Relaxed surfaces of Li8Sr (I4/mmm)

Miller indices refer to the conventional cell with roughly a = 10.1 Å, c = 4.5 Å. A slab's termination, or an adsorbate's site, needn't be the most stable one. Unless it was free, the lattice is the bulk crystal's, which may come from another functional.

A (110) slab (16 Li and 2 Sr atoms), relaxed in RPBE with the first 6 atoms held:
18
Lattice="4.6105 0 0 2.3052 7.0792 0 0 0 27.0938" pbc="T T F"
Sr 0 0 12.315
Li 2.305 2.667 12.315
Li 4.61 4.412 12.315
Li 4.61 2.465 14.779
Li 2.305 4.615 14.779
Li 2.305 0 14.982
Li 2.305 2.352 7.705
Li 4.61 4.727 7.705
Li 0 0 7.763
Li 2.305 0 9.654
Li 4.61 2.486 9.796
Li 2.305 4.593 9.796
Li 2.305 2.286 16.755
Li 4.61 4.794 16.755
Li 0 0 16.869
Li 4.61 2.607 18.691
Li 2.305 4.473 18.691
Sr 2.305 0 19.675

A (110) slab with N added as an adsorbate (32 Li, 1 N and 4 Sr atoms), relaxed in RPBE with the first 24 atoms held:
37
Lattice="2.3052 7.0792 0 -9.2209 0 0 0 0 27.0938" pbc="T T F"
Li -4.61 0 6.513
Li 0 0 6.513
Li -6.916 2.352 6.455
Li -2.305 2.352 6.455
Li -4.61 4.727 6.455
Li 0 4.727 6.455
Li -6.916 0 8.404
Li -2.305 0 8.404
Li -4.61 2.486 8.546
Li 0 2.486 8.546
Li -6.916 4.593 8.546
Li -2.305 4.593 8.546
Sr -4.61 0 11.065
Sr 0 0 11.065
Li -6.916 2.667 11.065
Li -2.305 2.667 11.065
Li -4.61 4.412 11.065
Li 0 4.412 11.065
Li -4.61 2.465 13.529
Li 0 2.465 13.529
Li -6.916 4.615 13.529
Li -2.305 4.615 13.529
Li -6.916 0 13.732
Li -2.305 0 13.732
Li -2.384 2.32 15.542
Li -4.532 4.759 15.542
Li -6.852 2.431 15.563
Li -0.064 4.648 15.563
Li -4.61 0 15.742
Li 0 0 15.83
Li 0.094 2.004 17.486
Li -7.009 5.075 17.486
Li -4.715 2.687 17.582
Li -2.2 4.393 17.582
N 0 0 17.8
Sr -2.203 0.136 18.59
Sr -4.713 6.943 18.59

A (110) slab with N added as an adsorbate (32 Li, 1 N and 4 Sr atoms), relaxed in RPBE with the first 24 atoms held:
37
Lattice="2.3052 7.0792 0 -9.2209 0 0 0 0 27.0938" pbc="T T F"
Li -4.61 0 6.513
Li 0 0 6.513
Li -6.916 2.352 6.455
Li -2.305 2.352 6.455
Li -4.61 4.727 6.455
Li 0 4.727 6.455
Li -6.916 0 8.404
Li -2.305 0 8.404
Li -4.61 2.486 8.546
Li 0 2.486 8.546
Li -6.916 4.593 8.546
Li -2.305 4.593 8.546
Sr -4.61 0 11.065
Sr 0 0 11.065
Li -6.916 2.667 11.065
Li -2.305 2.667 11.065
Li -4.61 4.412 11.065
Li 0 4.412 11.065
Li -4.61 2.465 13.529
Li 0 2.465 13.529
Li -6.916 4.615 13.529
Li -2.305 4.615 13.529
Li -6.916 0 13.732
Li -2.305 0 13.732
Li -6.902 2.313 15.588
Li -4.648 4.812 15.573
Li 0.039 4.806 15.583
Li -6.904 7.035 15.646
Li -2.32 2.29 15.715
Li -2.306 7.015 15.656
Li -0.371 2.539 17.476
Li -4.211 2.598 17.541
N -2.291 2.375 17.633
Li -6.923 4.364 17.593
Li -2.267 4.296 17.73
Sr -6.915 0.131 18.403
Sr -2.292 0.256 18.573

A (110) slab (32 Li and 4 Sr atoms), relaxed in RPBE with the first 24 atoms held:
36
Lattice="2.3052 7.0792 0 -9.2209 0 0 0 0 27.0938" pbc="T T F"
Li -4.61 0 6.513
Li 0 0 6.513
Li -6.916 2.352 6.455
Li -2.305 2.352 6.455
Li -4.61 4.727 6.455
Li 0 4.727 6.455
Li -6.916 0 8.404
Li -2.305 0 8.404
Li -4.61 2.486 8.546
Li 0 2.486 8.546
Li -6.916 4.593 8.546
Li -2.305 4.593 8.546
Sr -4.61 0 11.065
Sr 0 0 11.065
Li -6.916 2.667 11.065
Li -2.305 2.667 11.065
Li -4.61 4.412 11.065
Li 0 4.412 11.065
Li -4.61 2.465 13.529
Li 0 2.465 13.529
Li -6.916 4.615 13.529
Li -2.305 4.615 13.529
Li -6.916 0 13.732
Li -2.305 0 13.732
Li -6.914 2.287 15.559
Li -2.307 2.286 15.554
Li -4.609 4.793 15.554
Li -0.001 4.792 15.559
Li -4.61 0 15.666
Li 0 0 15.667
Li -4.619 2.617 17.522
Li 0 2.597 17.525
Li -6.916 4.482 17.525
Li -2.297 4.462 17.522
Sr -2.309 0.009 18.507
Sr -4.607 7.07 18.507
